Relaxed point defects in ZnCoAl4O8 (F-43m)

Each is one defect in a periodic cell, named by the atoms that it adds and removes. Nearby atoms may have rearranged, and its site needn't be the most stable one. Unless it was free, the lattice is the bulk crystal's, which may come from another functional.

One O vacancy (Al32Co8O63Zn8), relaxed in r2SCAN+U:
111
Lattice="-8.0929 0 -8.0929 0 -8.0929 8.0929 -8.0929 8.0929 0" pbc="T T T"
O -9.219 1.124 -6.969
O -11.01 2.92 -6.969
O -13.266 5.176 -6.969
O -15.062 6.966 -6.969
O -11.01 1.124 -5.174
O -9.218 2.921 -5.172
O -15.062 5.176 -5.173
O -13.265 6.968 -5.172
Al -7.075 -1.004 -5.067
Al -9.097 1.019 -5.067
Al -11.131 3.035 -5.058
Al -13.151 5.055 -5.058
O -8.983 -0.89 -4.947
O -7.193 0.9 -4.943
O -13.037 3.149 -4.943
O -11.248 4.939 -4.944
Zn -8.089 -4.041 -4.041
Zn -12.134 0.005 -4.041
O -7.187 -0.885 -3.168
O -8.978 0.907 -3.168
O -11.248 3.149 -3.155
O -13.037 4.939 -3.154
Al -9.075 -0.981 -3.065
Al -7.07 1.023 -3.029
Al -13.151 3.035 -3.038
Al -11.13 5.056 -3.037
O -9.184 -2.866 -2.866
O -10.96 -1.09 -2.867
O -13.267 1.124 -2.917
O -5.163 1.137 -2.919
O -15.062 2.92 -2.917
O -6.956 2.93 -2.919
O -9.222 5.17 -2.922
O -11.015 6.964 -2.922
Co -6.077 -2.02 -2.02
Co -10.114 2.016 -2.021
O -10.96 -2.867 -1.09
O -15.062 1.124 -1.126
O -6.987 1.105 -1.127
O -13.265 2.921 -1.125
O -5.17 2.922 -1.117
O -11.015 5.171 -1.129
O -9.222 6.964 -1.129
Al -7.075 -5.067 -1.004
Al -9.075 -3.064 -0.981
Al -11.156 -0.982 -0.982
Al -3.041 -1.012 -1.012
Al -13.16 1.018 -1.004
Al -5.081 1.002 -1.004
Al -7.091 3.011 -1.004
Al -9.105 5.052 -1.012
O -8.983 -4.946 -0.89
O -7.187 -3.168 -0.885
O -13.04 -0.89 -0.89
O -4.94 -0.898 -0.898
O -11.261 0.906 -0.885
O -3.159 0.89 -0.894
O -8.991 3.152 -0.898
O -7.203 4.934 -0.894
Zn -8.35 -0.26 -0.259
Zn -12.134 -4.041 0.005
Zn -4.044 -4.044 0.003
Zn -8.097 8.088 -0.004
O -7.193 -4.943 0.899
O -8.978 -3.168 0.906
O -11.261 -0.885 0.907
O -3.159 -0.894 0.89
O -13.036 0.9 0.9
O -4.938 0.892 0.892
O -7.2 3.154 0.892
O -8.987 4.933 0.89
Al -9.097 -5.067 1.018
Al -7.07 -3.029 1.023
Al -13.16 -1.004 1.018
Al -5.081 -1.004 1.002
Al -11.122 1.023 1.023
Al -3.042 1.007 1.006
Al -9.097 3.01 1.001
Al -7.087 5.051 1.006
O -5.162 -2.919 1.137
O -6.987 -1.127 1.106
O -9.22 1.104 1.104
O -11.012 2.93 1.137
Co -6.054 -6.054 2.039
Co -10.114 -2.021 2.016
Co -2.021 -2.021 2.006
Co -6.08 2.012 2.013
O -6.955 -2.919 2.93
O -5.17 -1.117 2.923
O -11.012 1.137 2.93
O -9.21 2.922 2.922
Al -3.02 -5.045 3.048
Al -5.044 -3.02 3.048
Al -7.091 -1.004 3.011
Al -9.097 1.001 3.011
O -4.921 -4.921 3.172
O -3.129 -3.13 3.181
O -8.991 -0.898 3.152
O -7.2 0.892 3.155
Zn -4.044 -8.09 4.049
Zn -8.09 -4.044 4.049
O -7.203 -0.894 4.934
O -8.987 0.89 4.933
O -3.129 -4.912 4.963
O -4.912 -3.13 4.963
Al -5.044 -5.045 5.073
Al -3.015 -3.015 5.078
Al -9.105 -1.012 5.052
Al -7.087 1.006 5.051
Co -2.021 -6.086 6.072
Co -6.087 -2.021 6.072
